Relaxed surfaces of NbTi5C3 (C2/m)

Miller indices refer to the conventional cell with roughly a = 5.3 Å, b = 9.2 Å, c = 9.9 Å, beta = 100.3°. A slab's termination, or an adsorbate's site, needn't be the most stable one. Unless it was free, the lattice is the bulk crystal's, which may come from another functional.

A (13-3) slab (30 C, 10 Nb and 50 Ti atoms), relaxed in r2SCAN:
90
Lattice="9.2593 0 0 2.9418 11.9982 0 0 0 23.5396" pbc="T T F"
C 7.583 10.463 7.331
C 10.679 10.475 7.307
C 1.477 4.484 7.374
C 4.567 4.479 7.404
C 7.648 4.486 7.399
C 4.493 10.468 7.353
Ti 2.966 11.874 7.535
Ti 6.032 11.876 7.526
Nb 9.116 11.904 7.527
Ti 3.026 3.078 7.612
Ti 6.117 3.07 7.648
Ti 9.199 3.077 7.619
Ti 3.023 5.883 7.568
Ti 6.104 5.891 7.565
Ti 9.187 5.883 7.565
Ti 2.942 9.064 7.595
Ti 9.146 9.053 7.585
Nb 6.055 9.021 7.684
Ti 4.504 10.513 9.545
Ti 4.634 1.435 9.634
Nb 1.535 1.473 9.611
Ti 7.721 1.451 9.641
Ti 1.471 4.534 9.57
Ti 4.556 4.531 9.584
Ti 7.647 4.529 9.581
C 3.01 5.987 9.643
C 9.187 5.986 9.643
Ti 10.724 7.42 9.64
Ti 7.555 10.512 9.553
Nb 10.679 10.483 9.589
C 2.951 11.979 9.633
C 6.041 11.981 9.609
C 9.103 11.994 9.636
C 6.1 5.982 9.65
Ti 4.552 7.415 9.651
Ti 7.64 7.413 9.651
Ti 6.173 0.115 11.711
Ti 9.253 0.127 11.731
Ti 3.002 6.138 11.731
Ti 6.094 6.137 11.741
Ti 9.185 6.137 11.732
Nb 3.084 0.107 11.761
C 1.518 1.598 11.786
C 4.618 1.582 11.77
C 7.717 1.565 11.753
Ti 3.062 3.048 11.829
Ti 9.242 3.036 11.808
Nb 6.151 3.056 11.779
C 4.544 7.582 11.77
C 7.633 7.58 11.77
C 10.718 7.581 11.77
Ti 2.992 9.024 11.808
Ti 6.083 9.024 11.799
Ti 9.175 9.023 11.809
Ti 1.514 1.712 13.899
Ti 4.601 1.728 13.906
Nb 7.7 1.69 13.929
C 3.074 3.167 13.903
C 6.136 3.181 13.931
C 9.226 3.182 13.907
Ti 4.537 7.748 13.888
Ti 7.625 7.746 13.889
Ti 10.712 7.741 13.9
C 2.99 9.175 13.896
C 6.077 9.179 13.889
C 9.166 9.174 13.896
Ti 4.622 4.649 13.986
Ti 7.672 4.649 13.995
Nb 1.498 4.678 13.95
Ti 4.529 10.633 13.959
Ti 7.621 10.63 13.955
Ti 10.706 10.628 13.969
Ti 0.036 0.086 15.92
Ti 3.118 0.093 15.892
Ti 6.209 0.085 15.928
Nb 6.122 6.14 15.856
Ti 9.235 6.098 15.944
Nb 3.061 3.257 16.012
Ti 6.145 3.285 16.014
Ti 9.211 3.287 16.004
Ti 3.03 6.108 15.955
Ti 2.99 9.278 15.975
Ti 6.073 9.271 15.975
Ti 9.154 9.279 15.972
C 4.529 10.675 16.141
C 7.61 10.682 16.135
C 1.498 4.687 16.232
C 4.594 4.699 16.208
C 7.684 4.693 16.187
C 10.699 10.677 16.166

A (001) slab (12 C, 4 Nb and 20 Ti atoms), relaxed in r2SCAN with the first 18 atoms held:
36
Lattice="5.3598 0 0 -2.7007 4.6296 0 0 0 31.6297" pbc="T T F"
Ti 4.451 1.543 12.218
Nb 1.778 3.095 12.18
Ti -0.91 4.622 12.218
C 0 0 13.367
C 2.694 1.531 13.367
C -0.035 3.098 13.367
Ti 3.569 0.007 14.516
Ti -1.792 3.086 14.516
Nb 0.881 1.535 14.554
Ti 2.639 1.487 17.076
Ti -0.045 3.029 17.076
Ti 2.626 4.572 17.076
C 0.854 1.487 18.21
C 3.527 3.03 18.21
C 0.839 4.574 18.21
Ti 4.428 1.487 19.343
Ti 1.741 3.031 19.343
Ti -0.947 4.574 19.343
Ti 3.588 0.035 7.433
Ti 0.899 1.566 7.434
Ti -1.778 3.117 7.433
C 1.804 0.03 8.505
C -0.883 1.574 8.505
C 1.79 3.117 8.472
Ti 0.015 0.026 9.683
Ti 2.688 1.579 9.681
Ti 0.009 3.117 9.681
Nb 0.846 1.473 21.837
Ti 3.52 2.989 21.878
Ti 0.808 4.547 21.878
C 4.396 1.463 23.072
C 1.73 3.011 23.07
C -0.951 4.534 23.072
Ti 2.626 1.461 24.165
Ti -0.062 3.004 24.165
Nb 2.61 4.545 24.187

A (111) slab (36 C, 12 Nb and 60 Ti atoms), relaxed in r2SCAN:
108
Lattice="10.7195 0 0 -3.6101 11.5466 0 0 0 26.4306" pbc="T T F"
Ti 1.786 0.62 8.136
Ti 7.143 0.678 8.146
Ti 1.008 3.36 8.147
Ti 6.285 3.384 8.238
Ti -0.075 6.371 8.166
Ti 5.257 6.446 8.179
Ti -0.837 9.09 8.161
Ti 4.449 9.154 8.291
C 0.014 1.602 8.525
C 5.369 1.624 8.523
C -1.832 7.343 8.605
C 3.519 7.388 8.619
Nb 8.956 2.613 9.19
Nb 3.567 2.614 9.29
Ti 1.717 8.33 9.313
Ti 7.152 8.343 9.263
Nb 6.25 11.352 9.315
Ti 2.647 5.582 9.433
Ti 8.04 5.588 9.384
Nb 0.877 11.328 9.358
C 2.691 0.8 9.992
C 8.054 0.843 9.993
C 1.759 3.691 9.972
C 0.883 6.565 9.989
C 6.252 6.595 9.968
C -0.033 9.406 9.963
Ti 0.955 1.812 10.575
Ti 6.268 1.833 10.565
Ti 5.313 4.828 10.637
Ti -0.877 7.561 10.6
Ti 4.447 7.584 10.603
Ti -1.74 10.542 10.641
Ti 3.532 10.595 10.618
Ti 0.038 4.762 10.657
C 7.105 11.504 11.238
C 5.352 0.024 11.276
C 8.895 5.738 11.277
C 3.536 5.798 11.314
Ti 8.938 0.945 11.877
Ti 3.569 0.987 11.899
Ti 2.61 4.01 11.926
Ti 7.998 3.965 11.917
Ti 7.116 6.715 11.878
Ti 1.747 6.752 11.915
Ti 6.194 9.717 11.906
Ti 0.814 9.765 11.905
C 4.442 10.695 12.538
C 6.219 4.921 12.558
C 0.861 4.966 12.621
C -0.916 10.746 12.6
Nb 0.855 0.157 13.165
Nb 6.254 0.155 13.2
Ti 5.321 3.147 13.238
Ti -0.944 5.879 13.157
Ti 4.448 5.879 13.193
Nb 3.514 8.872 13.231
Ti -0.007 3.147 13.274
Nb -1.807 8.87 13.265
C 8.907 4.06 13.809
C 7.074 9.827 13.831
C 3.55 4.105 13.873
C 1.716 9.878 13.893
Ti 8.021 2.274 14.516
Ti 7.158 5.017 14.505
Ti 1.771 5.061 14.514
Ti 6.199 8.039 14.532
Ti 5.344 10.808 14.525
Ti -0.036 10.856 14.525
Ti 2.653 2.311 14.553
Ti 0.831 8.081 14.554
C 6.233 3.228 15.117
C 0.874 3.288 15.153
C 4.417 9.003 15.154
C -0.947 9.069 15.193
Ti 5.321 1.443 15.828
Ti -0.074 1.465 15.83
Ti 4.455 4.198 15.793
Ti -0.99 4.264 15.774
Ti -2.821 10.031 15.79
Ti 2.626 9.978 15.812
Ti -1.906 7.215 15.856
Ti 3.501 7.194 15.866
C 8.886 2.462 16.442
C 1.715 8.184 16.438
C 7.078 8.226 16.438
C 3.517 2.432 16.463
C 8.009 5.336 16.458
C 6.191 11.167 16.467
Ti 1.728 3.438 17.047
Ti 7.121 3.445 16.998
Ti 8.051 0.697 17.118
Nb 6.202 6.412 17.141
Nb -0.092 9.221 17.116
Nb 5.281 9.245 17.073
Ti 2.616 0.683 17.167
Nb 0.812 6.413 17.241
C 6.25 1.638 17.811
C 0.88 1.683 17.826
C -0.965 7.425 17.905
C 4.4 7.402 17.908
Ti 1.71 11.419 18.14
Ti 3.483 5.643 18.193
Ti 4.511 2.581 18.251
Ti 9.844 2.655 18.265
Ti 8.76 5.666 18.283
Ti 2.625 8.348 18.284
Ti 7.983 8.407 18.294
Ti 6.996 11.483 18.27

A (101) slab (30 C, 10 Nb and 50 Ti atoms), relaxed in r2SCAN:
90
Lattice="9.2954 0 0 0 12.0979 0 0 0 23.3948" pbc="T T F"
C 1.561 1.55 7.305
C 4.648 1.538 7.279
C 7.735 1.55 7.305
C 4.648 7.573 7.335
C 1.548 7.584 7.373
C 7.747 7.584 7.373
Nb 0 0.101 7.477
Ti 3.103 0.138 7.494
Ti 6.192 0.138 7.494
Ti 0 6.169 7.525
Ti 3.094 6.176 7.516
Ti 6.201 6.176 7.516
Nb 0 3.001 7.65
Ti 3.112 2.951 7.565
Ti 6.184 2.951 7.565
Ti 0 8.993 7.632
Ti 3.102 8.984 7.593
Ti 6.193 8.984 7.593
Ti 1.552 1.488 9.517
Nb 4.648 1.522 9.541
Ti 7.743 1.488 9.517
Ti 1.554 7.511 9.547
Ti 4.648 7.507 9.53
Ti 7.742 7.511 9.547
C 0 0.007 9.564
C 3.077 0.019 9.585
C 6.219 0.019 9.585
Ti 1.544 4.63 9.588
Ti 4.648 4.619 9.575
Ti 7.751 4.63 9.588
C 0 6.067 9.605
C 3.1 6.052 9.586
C 6.196 6.052 9.586
Nb 4.648 10.607 9.559
Ti 1.561 10.666 9.569
Ti 7.734 10.666 9.569
Ti 0 3.005 11.705
Ti 3.103 3.007 11.725
Ti 6.193 3.007 11.725
C 1.551 4.45 11.697
C 4.648 4.45 11.697
C 7.745 4.45 11.697
Ti 0 5.894 11.69
Ti 3.103 5.892 11.67
Ti 6.193 5.892 11.67
Nb 0 9.012 11.708
Ti 3.1 9.045 11.717
Ti 6.195 9.045 11.717
C 1.575 10.498 11.697
C 4.648 10.498 11.697
C 7.721 10.498 11.697
Nb 0 11.985 11.687
Ti 3.1 11.952 11.678
Ti 6.195 11.952 11.678
Ti 1.554 1.388 13.848
Ti 7.742 1.388 13.848
C 0 2.832 13.79
C 3.1 2.847 13.809
C 6.196 2.847 13.809
Ti 1.544 4.269 13.806
Ti 4.648 4.28 13.82
Ti 7.751 4.269 13.806
C 0 8.892 13.831
C 3.077 8.88 13.81
C 6.219 8.88 13.81
Ti 1.561 10.331 13.826
Ti 7.734 10.331 13.826
Nb 4.648 10.39 13.836
Ti 4.648 1.392 13.865
Ti 1.552 7.411 13.878
Nb 4.648 7.377 13.853
Ti 7.743 7.411 13.878
Nb 0 5.898 15.745
Ti 3.112 5.948 15.83
Ti 6.184 5.948 15.83
Ti 0 12.004 15.762
Ti 3.102 12.013 15.802
Ti 6.193 12.013 15.802
Ti 0 2.73 15.87
Ti 3.094 2.723 15.879
Ti 6.201 2.723 15.879
Nb 0 8.798 15.918
Ti 3.103 8.761 15.901
Ti 6.192 8.761 15.901
C 1.548 1.315 16.022
C 7.747 1.315 16.022
C 4.648 1.326 16.06
C 1.561 7.349 16.089
C 7.735 7.349 16.089
C 4.648 7.361 16.115

A (13-1) slab (24 C, 8 Nb and 40 Ti atoms), relaxed in r2SCAN:
72
Lattice="9.2593 0 0 2.9659 9.8377 0 0 0 24.0692" pbc="T T F"
Ti 4.547 7.749 7.536
Ti 6.135 2.849 7.599
Ti 3.027 2.886 7.573
Ti 9.245 2.903 7.559
Ti 7.603 7.753 7.56
Nb 10.718 7.644 7.654
C 1.503 4.212 7.948
C 2.973 9.037 7.938
C 6.079 9.07 7.905
C 4.598 4.153 7.951
C 7.667 4.158 7.951
C 9.161 9.042 7.95
Nb 1.542 0.432 8.758
Ti 4.657 0.389 8.768
Ti 7.734 0.404 8.762
Ti 3.074 5.322 8.811
Ti 6.129 5.305 8.796
Ti 9.187 5.326 8.818
Ti 1.499 3.209 9.961
Ti 4.578 3.177 9.968
Ti 7.68 3.173 9.968
Ti 2.953 8.097 9.985
Nb 6.079 8.056 9.989
Ti 9.169 8.103 9.976
C 6.124 4.437 10.734
C 3.039 4.464 10.734
C 9.21 4.463 10.735
C 4.508 9.392 10.731
C 7.606 9.374 10.727
C 10.707 9.38 10.712
Ti 3.093 0.815 11.43
Ti 9.268 0.818 11.407
Nb 6.176 0.852 11.387
Ti 4.588 5.708 11.407
Ti 7.653 5.709 11.407
Ti 10.75 5.73 11.402
Ti 4.514 8.554 12.639
Ti 6.117 3.639 12.667
Ti 3.02 3.661 12.662
Ti 9.214 3.66 12.662
Nb 10.691 8.517 12.682
Ti 7.599 8.551 12.663
C 4.569 4.905 13.335
C 7.657 4.906 13.334
C 10.743 4.932 13.335
C 2.967 9.832 13.342
C 6.066 9.814 13.338
C 9.126 9.826 13.357
Nb 1.529 1.313 14.08
Ti 4.655 1.272 14.084
Ti 7.698 1.266 14.093
Ti 3.03 6.192 14.101
Ti 6.108 6.159 14.109
Ti 9.187 6.196 14.101
Ti 4.533 4.047 15.258
Ti 7.68 4.043 15.252
Ti 1.478 4.064 15.273
Nb 6.065 8.936 15.311
Ti 2.95 8.98 15.301
Ti 9.133 8.964 15.307
C 4.635 0.332 16.131
C 7.706 0.327 16.119
C 3.009 5.216 16.118
C 6.105 5.157 16.121
C 9.2 5.21 16.118
C 1.529 0.298 16.164
Nb 6.149 1.725 16.415
Ti 3.061 1.62 16.533
Ti 9.264 1.616 16.509
Ti 4.581 6.482 16.496
Ti 7.622 6.466 16.51
Ti 10.731 6.52 16.47

A (13-2) slab (30 C, 10 Nb and 50 Ti atoms), relaxed in r2SCAN with the first 36 atoms held:
90
Lattice="9.2593 0 0 -1.6758 10.6389 0 0 0 26.4501" pbc="T T F"
Ti -0.128 9.22 11.049
Ti 2.951 9.225 11.061
Nb 6.053 9.191 11.077
C 0 0 11.395
C 6.161 0.009 11.414
C 1.423 10.63 11.376
Nb 1.531 1.448 11.713
Ti 4.633 1.414 11.729
Ti 7.712 1.419 11.741
Ti 1.475 4.472 12.27
Ti 4.561 4.472 12.27
Ti 7.647 4.473 12.271
C -0.072 5.874 12.614
C 3.014 5.874 12.615
C 6.101 5.874 12.615
Ti 1.467 7.276 12.96
Ti 4.554 7.275 12.958
Ti 7.641 7.276 12.96
Nb 1.411 10.299 13.517
Ti 4.489 10.328 13.489
Ti 7.568 10.334 13.501
C 4.618 1.109 13.835
C 7.716 1.1 13.816
C 1.519 1.117 13.854
Ti -0.009 2.522 14.169
Ti 3.07 2.528 14.18
Nb 6.148 2.557 14.153
Ti -0.081 5.581 14.71
Ti 3.005 5.581 14.711
Ti 6.093 5.58 14.709
C 1.459 6.982 15.055
C 4.546 6.982 15.054
C 7.631 6.983 15.055
Ti -0.088 8.384 15.398
Ti 2.999 8.384 15.399
Ti 6.084 8.384 15.4
Ti 1.491 2.457 7.567
Ti 4.6 2.463 7.552
Ti 7.651 2.464 7.552
C -0.048 3.81 7.621
C 3.032 3.81 7.622
C 6.12 3.826 7.621
Ti 1.491 5.155 8.157
Ti 4.565 5.15 8.166
Ti 7.672 5.15 8.166
Ti 4.522 8.138 8.827
Ti 7.585 8.154 8.834
C 2.966 9.555 8.848
C 6.053 9.566 8.83
Nb 1.43 8.1 8.897
C -0.132 9.564 8.859
Ti 0.012 0.281 9.277
Ti 3.09 0.285 9.282
Nb 6.172 0.313 9.265
Ti -0.061 3.332 9.779
Ti 3.036 3.329 9.778
Ti 6.118 3.349 9.784
C 1.484 4.735 10.207
C 4.569 4.744 10.208
C 7.656 4.747 10.208
Ti -0.064 6.141 10.51
Ti 3.022 6.138 10.511
Ti 6.107 6.149 10.508
Ti 1.52 0.81 15.936
Ti 4.604 0.821 15.95
Nb 7.703 0.783 15.965
C 3.076 2.236 16.242
C -0.03 2.248 16.251
C 6.137 2.238 16.276
Nb 1.499 3.691 16.683
Ti 4.628 3.661 16.698
Ti 7.67 3.661 16.707
Ti 4.535 6.705 17.144
Ti 7.628 6.701 17.145
Ti 1.455 6.706 17.156
C 6.08 8.049 17.577
C -0.093 8.051 17.565
C 2.993 8.059 17.562
Ti 1.44 9.472 17.583
Ti 4.529 9.46 17.61
Ti 7.623 9.458 17.61
Ti -0.053 1.83 18.323
Nb 3.07 1.796 18.326
Ti 6.146 1.818 18.333
C 1.496 3.131 18.904
C 4.61 3.156 18.879
C 7.677 3.162 18.861
Ti -0.019 4.516 18.926
Ti 3.031 4.518 18.938
Nb 6.124 4.574 18.865

A (100) slab (24 C, 8 Nb and 40 Ti atoms), relaxed in r2SCAN:
72
Lattice="9.2954 0 0 0 9.8724 0 0 0 23.9439" pbc="T T F"
Ti 1.541 1.175 7.544
Ti 7.754 1.175 7.544
Ti 3.124 6.039 7.54
Ti 6.172 6.039 7.54
Ti 0 6.114 7.61
Nb 4.648 1.332 7.678
C 4.648 4.717 7.901
C 1.537 4.794 7.919
C 7.759 4.794 7.919
C 0 9.714 7.866
C 3.1 9.774 7.923
C 6.195 9.774 7.923
Ti 0 3.617 8.738
Ti 3.062 3.597 8.745
Ti 6.233 3.597 8.745
Nb 4.648 8.498 8.679
Ti 1.566 8.556 8.709
Ti 7.729 8.556 8.709
Ti 4.648 5.683 9.935
Nb 0 0.821 9.955
Ti 3.109 0.77 9.98
Ti 6.187 0.77 9.98
Ti 1.555 5.713 9.951
Ti 7.74 5.713 9.951
C 0 4.447 10.688
C 3.096 4.408 10.678
C 6.2 4.408 10.678
C 4.648 9.309 10.658
C 1.573 9.356 10.675
C 7.722 9.356 10.675
Ti 4.648 3.121 11.298
Ti 1.531 3.155 11.328
Ti 7.765 3.155 11.328
Nb 0 8.031 11.336
Ti 3.091 8.055 11.325
Ti 6.204 8.055 11.325
Ti 1.556 0.268 12.619
Nb 4.648 0.292 12.608
Ti 7.739 0.268 12.619
Ti 0 5.202 12.646
Ti 3.117 5.168 12.616
Ti 6.178 5.168 12.616
C 1.552 3.916 13.266
C 4.648 3.876 13.256
C 7.743 3.916 13.266
C 3.074 8.839 13.269
C 6.221 8.839 13.269
C 0 8.887 13.285
Ti 0 2.64 14.009
Ti 3.092 2.61 13.993
Ti 6.203 2.61 13.993
Nb 4.648 7.502 13.988
Ti 1.539 7.553 13.964
Ti 7.756 7.553 13.964
Ti 1.586 4.727 15.199
Ti 4.648 4.706 15.206
Ti 7.71 4.727 15.199
Ti 3.081 9.64 15.235
Ti 6.214 9.64 15.235
Nb 0 9.698 15.265
C 3.111 3.529 16.025
C 6.184 3.529 16.025
C 0 3.607 16.043
C 1.547 8.422 16.021
C 7.748 8.422 16.021
C 4.648 8.482 16.078
Ti 4.648 2.209 16.334
Nb 0 6.991 16.266
Ti 1.524 2.284 16.403
Ti 7.771 2.284 16.403
Ti 3.106 7.148 16.4
Ti 6.189 7.148 16.4

A (11-3) slab (24 C, 8 Nb and 40 Ti atoms), relaxed in r2SCAN with the first 30 atoms held:
72
Lattice="5.3598 0 0 1.6662 15.6032 0 0 0 26.2828" pbc="T T F"
Nb 4.437 5.319 11.2
C 5.318 7.259 11.222
Nb 6.2 9.199 11.244
Ti 2.585 13.147 11.152
C 3.471 15.061 11.222
Ti 2.692 1.372 11.291
Ti 1.749 6.54 12.118
Ti 5.257 14.357 12.111
C 4.479 0.667 12.179
Ti 5.364 2.582 12.249
C 2.652 8.46 12.172
Ti 3.526 10.392 12.237
C 1.791 1.878 13.138
Ti 4.409 7.756 13.08
C 5.283 9.688 13.145
Ti 2.572 15.566 13.068
Ti 2.679 3.791 13.207
Ti 6.186 11.608 13.199
Ti 3.577 1.173 14.026
C 4.464 3.087 14.096
Nb 1.736 8.949 14.074
C 2.617 10.889 14.096
Nb 3.499 12.829 14.118
Ti 5.351 5.001 14.165
Ti 0.89 2.384 14.984
Ti 4.408 10.17 14.992
C 5.311 12.089 15.046
C 1.778 4.297 15.053
Ti 2.663 6.211 15.123
Ti 6.185 14.022 15.111
Ti 4.48 12.28 7.541
Ti 0.919 4.275 7.6
C 6.22 11.532 8.243
C 2.735 3.6 8.257
Nb 3.5 5.541 8.436
Ti 5.249 9.697 8.437
Ti 1.674 13.461 8.467
Nb 1.692 1.798 8.571
Ti 2.66 10.835 9.211
C 3.469 12.766 9.239
Ti 4.4 2.908 9.293
C 5.321 4.845 9.29
Ti 0.857 6.753 9.373
Ti 4.373 14.639 9.389
Ti 1.726 4.077 10.234
C 2.621 6.078 10.245
C 4.365 10.015 10.212
Ti 5.234 11.971 10.201
Ti 0.028 0.203 10.347
Ti 3.567 8.054 10.34
C 6.164 13.91 10.255
Ti 3.561 3.572 15.931
C 4.455 5.481 16.012
Ti 5.368 7.438 16.044
Ti 1.712 11.353 15.955
C 2.592 13.275 16.039
Ti 3.515 15.204 16.024
Ti 0.888 4.818 16.874
Nb 4.411 12.54 16.92
C 1.813 6.684 17.001
Ti 2.724 8.6 16.987
C 5.298 14.478 17.044
Nb 4.503 0.842 17.097
Ti 5.357 9.731 17.725
Ti 3.609 5.996 17.802
Ti 1.729 13.752 17.816
Ti 1.734 1.986 17.944
C 0.923 0.055 17.963
C 4.406 7.917 18.017
C 3.351 1.257 18.709
Ti 0.8 7.183 18.678
Ti 4.293 15.026 18.762

A (201) slab (30 C, 10 Nb and 50 Ti atoms), relaxed in r2SCAN with the first 36 atoms held:
90
Lattice="9.2954 0 0 4.6477 10.7138 0 0 0 26.2692" pbc="T T F"
Ti 4.648 7.332 11
Ti 7.747 7.332 11
Ti 10.843 7.332 11
C 3.098 5.927 11.32
C 6.198 5.927 11.32
C 9.295 5.927 11.32
Ti 4.648 4.522 11.639
Ti 7.747 4.522 11.639
Ti 10.843 4.522 11.639
Ti 1.557 1.417 12.217
Ti 7.739 1.417 12.217
Nb 4.648 1.458 12.22
C 0 0 12.526
C 3.074 0 12.526
C 6.221 0 12.526
Ti 6.204 9.296 12.836
Nb 9.295 9.256 12.832
Ti 12.387 9.296 12.836
Ti 3.1 6.191 13.413
Ti 6.196 6.191 13.413
Ti 9.295 6.191 13.414
C 4.648 4.786 13.733
C 7.746 4.786 13.733
C 10.845 4.786 13.733
Ti 3.1 3.381 14.053
Ti 6.196 3.381 14.053
Ti 9.295 3.382 14.052
Ti 3.091 0.276 14.63
Ti 6.204 0.276 14.63
Nb 9.295 0.317 14.634
C 6.221 9.573 14.94
C 9.295 9.573 14.94
C 12.37 9.573 14.94
Nb 4.648 8.115 15.246
Ti 7.739 8.156 15.249
Ti 10.852 8.156 15.249
C 3.091 2.098 7.544
C 6.204 2.098 7.544
C 9.295 2.082 7.506
Ti 1.545 3.46 7.49
Ti 7.75 3.46 7.49
Nb 4.648 3.531 7.591
Nb 4.648 0.711 8.054
Ti 1.556 0.769 8.073
Ti 7.74 0.769 8.073
C 4.648 7.035 8.819
C 7.745 7.041 8.836
C 10.846 7.041 8.836
Ti 6.2 8.439 8.795
Ti 12.391 8.439 8.795
Ti 9.295 8.457 8.837
Ti 3.097 5.682 9.228
Ti 6.198 5.682 9.228
Ti 9.295 5.679 9.22
Ti 3.104 2.585 9.714
Ti 6.191 2.585 9.714
Nb 9.295 2.623 9.712
C 4.648 1.145 10.12
C 1.571 1.168 10.138
C 7.725 1.168 10.138
Nb 4.648 10.404 10.42
Ti 7.737 10.45 10.413
Ti 10.854 10.45 10.413
Ti 4.648 5.043 15.834
Ti 7.749 5.027 15.83
Ti 10.842 5.027 15.83
C 3.099 3.634 16.115
C 6.196 3.634 16.115
C 9.295 3.615 16.111
Ti 1.558 2.217 16.518
Ti 4.648 2.232 16.517
Ti 7.737 2.217 16.518
Ti 6.201 9.821 17.056
Ti 12.39 9.821 17.056
Nb 9.295 9.861 17.063
Nb 9.295 6.986 17.416
Ti 3.111 7.053 17.468
Ti 6.185 7.053 17.468
C 7.736 8.448 17.458
C 10.855 8.448 17.458
C 4.648 8.474 17.484
Ti 3.088 4.019 18.155
Ti 6.208 4.019 18.155
Ti 9.295 4.021 18.158
Ti 3.115 1.326 18.734
Ti 6.181 1.326 18.734
Ti 9.295 1.311 18.701
C 1.548 2.668 18.677
C 4.648 2.691 18.682
C 7.747 2.668 18.677

A (11-2) slab (36 C, 12 Nb and 60 Ti atoms), relaxed in r2SCAN:
108
Lattice="10.7195 0 0 -0.9928 12.3136 0 0 0 25.7049" pbc="T T F"
Ti 4.542 0.223 7.732
Ti 9.905 0.196 7.74
C 0.116 1.884 8.015
C 5.488 1.9 8.002
Ti 9.785 9.495 8.019
Ti 4.435 9.566 7.988
Ti 5.192 6.869 8.281
Ti -0.083 6.844 8.371
Ti 0.868 3.703 8.53
Ti 6.209 3.712 8.534
C 0.841 8.633 8.538
C 6.19 8.638 8.539
Nb 1.761 0.973 8.933
Nb 7.144 0.989 8.902
C 2.604 2.887 9.145
C 7.963 2.928 9.141
Ti 1.684 10.447 9.105
Ti 7.06 10.441 9.129
Ti 2.64 7.733 9.338
Ti 7.929 7.694 9.273
Nb 3.504 4.753 9.718
Nb 8.822 4.764 9.676
Ti 4.353 1.96 9.828
Ti 9.705 1.987 9.828
C 8.825 9.491 9.836
C 3.472 9.583 9.801
C 4.403 6.727 10.116
Ti 9.73 11.336 10.329
Ti 4.394 11.388 10.337
C -0.062 3.804 10.387
C 5.301 3.772 10.415
Ti -0.077 8.611 10.539
Ti 5.231 8.622 10.54
Ti 0.856 5.65 10.892
Ti 6.126 5.678 10.915
C 0.824 10.489 11.021
C 6.186 10.481 11.041
Ti 1.698 2.875 11.156
Ti 7.079 2.898 11.167
Ti 2.709 0.013 11.566
Ti 8.072 0.004 11.561
C 7.968 4.794 11.622
C 2.616 4.739 11.657
Ti 2.598 9.59 11.714
Ti 7.949 9.558 11.731
Ti 3.56 6.588 12.089
Ti 8.854 6.632 12.144
C 3.493 11.416 12.245
C 8.848 11.401 12.247
Nb 4.415 3.786 12.401
Nb 9.776 3.837 12.358
Ti -0.001 0.925 12.771
Ti 5.352 0.929 12.782
C -0.04 5.752 12.809
C 5.316 5.682 12.896
Ti -0.076 10.506 12.923
Ti 5.277 10.509 12.934
Nb 0.861 7.649 13.304
Nb 6.22 7.598 13.346
C 1.783 0.018 13.46
C 7.148 0.033 13.458
Ti 1.717 4.847 13.616
Ti 7.142 4.802 13.561
Ti 2.679 1.844 13.991
Ti 8.047 1.877 13.974
C 2.66 6.695 14.048
C 8.027 6.64 14.083
Ti 2.568 11.421 14.139
Ti 7.924 11.431 14.144
Ti 8.917 8.536 14.538
Ti 3.578 8.56 14.549
C 4.453 0.946 14.684
C 9.81 0.954 14.664
Ti 4.42 5.784 14.813
Ti 9.87 5.756 14.79
Ti 0.046 2.812 15.165
Ti 5.354 2.824 15.166
C 5.338 7.63 15.318
C -0.025 7.663 15.29
Ti 0.882 0.046 15.368
Ti 6.266 0.099 15.376
C 0.874 4.707 15.589
C 1.805 1.852 15.904
C 7.171 1.943 15.869
Ti 6.291 9.447 15.877
Ti 0.923 9.474 15.877
Nb 1.773 6.681 15.986
Nb 7.174 6.67 16.029
Ti 2.636 3.702 16.367
Ti 8.067 3.74 16.432
Ti 3.592 0.987 16.6
Ti 8.936 0.993 16.576
C 2.673 8.548 16.56
C 8.033 8.506 16.563
Nb 8.852 10.445 16.803
Nb 3.515 10.462 16.772
C 4.436 2.801 17.167
C 9.806 2.797 17.166
Ti 4.408 7.731 17.175
Ti 9.787 7.722 17.171
Ti 5.36 4.59 17.334
Ti 0.084 4.566 17.424
Ti 0.841 1.868 17.716
Ti 6.211 1.939 17.686
C -0.211 9.535 17.703
C 5.16 9.55 17.689
Ti 0.734 11.212 17.973
Ti 6.091 11.238 17.965

A (011) slab (24 C, 8 Nb and 40 Ti atoms), relaxed in r2SCAN with the first 26 atoms held:
72
Lattice="5.3389 0 0 -1.9097 13.4247 0 0 0 28.1933" pbc="T T F"
C 4.384 2.421 11.862
C 3.429 9.117 11.879
Ti -0.065 0.53 12.195
Ti -1.024 7.237 12.178
Ti 0.825 3.24 12.645
Ti -0.126 9.958 12.662
C 1.715 1.349 12.978
C 0.76 8.078 12.961
Nb 1.659 6.132 13.275
Ti 0.694 12.883 13.312
Ti 3.495 2.166 13.765
Ti 2.544 8.895 13.769
C 4.384 0.276 14.097
C 3.429 6.988 14.097
Ti 4.315 5.082 14.424
Ti 3.364 11.811 14.429
Ti 0.826 1.094 14.882
Nb -0.14 7.845 14.919
C 0.76 5.899 15.232
C -0.195 12.628 15.215
Ti 1.645 4.019 15.531
Ti 0.694 10.737 15.548
Ti 3.495 0.022 15.999
Ti 2.544 6.74 16.015
C 3.429 4.86 16.315
C 2.474 11.556 16.332
C -1.653 13.313 7.507
Ti -0.936 11.482 7.764
Ti 0.007 4.774 7.867
Nb 1.789 0.759 8.311
C 1.721 5.643 8.428
Ti 0.755 7.468 8.447
C 0.781 12.266 8.449
Ti 2.518 3.762 8.934
Ti 1.608 10.409 8.908
Ti 2.535 13.137 9.17
Ti 3.412 6.442 9.361
C 3.411 11.251 9.533
C 4.327 4.543 9.602
Nb -1.007 9.324 9.908
Ti -0.061 2.703 9.952
Ti -0.146 12.14 10.425
Ti 0.763 5.44 10.45
C 1.697 3.52 10.795
C 0.742 10.233 10.786
Ti 2.611 1.598 11.064
Ti 1.647 8.305 11.066
Ti 3.503 4.328 11.544
Nb 2.552 11.08 11.556
Nb 4.332 2.902 16.648
Ti 3.365 9.692 16.676
Ti -0.051 5.7 17.145
Ti -1.084 12.417 17.119
C 0.798 3.747 17.43
C -0.19 10.505 17.406
Ti 1.721 1.815 17.79
Ti 0.756 8.605 17.782
C 1.65 6.684 18.046
Ti 1.568 11.371 18.228
Nb 2.535 4.691 18.258
C 3.487 2.726 18.634
C 2.507 9.559 18.636
Ti 4.409 0.807 18.865
Ti 3.327 7.671 18.946
Ti -0.058 3.511 19.311
Ti -1.019 10.376 19.282
Nb -0.124 13.23 19.727
C 0.734 1.66 19.799
C -0.204 8.469 19.775
Ti 0.772 6.647 19.862
Ti 2.501 2.45 20.362
Ti 1.474 9.391 20.381
